Relaxed structures: Si0.9375Ge0.0625/Si0.6875Ge0.28125Sn0.03125 on Si0.75Ge0.25(001)

Each layer is strained to the substrate's lattice, and an alloy is one quasirandom cell.

A superlattice of the two layers (Ge19Si76Sn), relaxed in r2SCAN:
96
Lattice="7.7584 0 0 0 7.7584 0 0 0 32.8728" pbc="T T T"
Si 3.89 3.889 0.71
Si 7.745 3.899 0.679
Si 0 7.74 0.693
Si 3.877 7.75 0.712
Si 1.934 3.887 2.022
Si 5.82 7.746 2.046
Si 1.936 7.752 2.046
Si 5.823 3.894 2.053
Si 1.936 1.949 3.373
Si 5.82 1.939 3.383
Si 1.938 5.811 3.389
Si 5.819 5.822 3.411
Si 0.004 1.945 4.726
Si 3.874 1.945 4.729
Si 0.006 5.815 4.745
Si 3.871 5.815 4.745
Si 0.026 0.009 6.067
Si 3.853 0.004 6.074
Si 0.001 3.872 6.088
Si 3.878 3.877 6.095
Si 1.934 0.007 7.441
Ge 5.823 0.006 7.441
Si 1.935 3.874 7.441
Si 5.823 3.874 7.44
Si 1.938 1.942 8.799
Si 5.82 1.967 8.821
Si 1.914 5.818 8.776
Si 5.844 5.793 8.797
Si 0.005 1.947 10.158
Si 3.874 1.945 10.154
Si 0.005 5.812 10.157
Ge 3.875 5.815 10.154
Si 3.881 0.027 11.517
Si 7.757 0.003 11.498
Si 0.009 3.877 11.519
Si 3.87 3.854 11.527
Si 1.937 0.006 12.849
Si 5.822 0.009 12.856
Si 1.943 3.874 12.88
Si 5.816 3.872 12.856
Si 1.941 1.927 14.22
Si 5.819 1.941 14.217
Si 1.946 5.832 14.204
Si 5.814 5.818 14.19
Si 7.753 5.821 15.525
Si 0 1.939 15.551
Si 3.88 1.914 15.572
Si 3.887 5.845 15.551
Ge 0.022 3.889 16.928
Ge 3.858 3.891 16.935
Si 3.908 7.748 16.935
Ge 7.728 7.749 16.926
Si 1.938 3.911 18.344
Ge 1.962 7.724 18.322
Si 5.798 7.75 18.337
Ge 5.822 3.885 18.367
Si 5.828 1.905 19.703
Ge 1.931 1.961 19.71
Si 1.919 5.798 19.736
Si 5.838 5.851 19.729
Ge 3.911 1.933 21.13
Si 7.73 1.929 21.064
Ge 3.883 5.822 21.116
Si 7.753 5.826 21.102
Si 7.757 0.028 22.439
Si 7.725 3.849 22.416
Si 3.911 3.88 22.506
Si 3.879 7.755 22.528
Si 1.909 0.023 23.826
Si 5.848 0.018 23.83
Ge 1.913 3.85 23.829
Si 5.846 3.855 23.832
Si 1.826 5.848 25.141
Si 5.935 5.815 25.117
Si 5.822 1.937 25.23
Si 1.938 1.904 25.252
Si 3.885 1.911 26.614
Si 7.755 1.935 26.58
Sn 3.889 5.846 26.6
Si 7.75 5.824 26.565
Ge 0.023 3.882 27.966
Ge 7.723 7.758 27.975
Si 3.917 0.114 28.101
Ge 3.857 3.767 28.094
Ge 1.935 0.001 29.416
Si 5.829 0.026 29.447
Si 1.907 3.883 29.436
Ge 5.855 3.86 29.461
Si 5.872 1.913 30.844
Ge 1.881 1.964 30.844
Si 1.916 5.801 30.79
Si 5.841 5.85 30.794
Ge 3.905 1.941 32.206
Ge 3.879 5.82 32.172
Si 7.757 5.826 32.169
Si 7.73 1.934 32.256
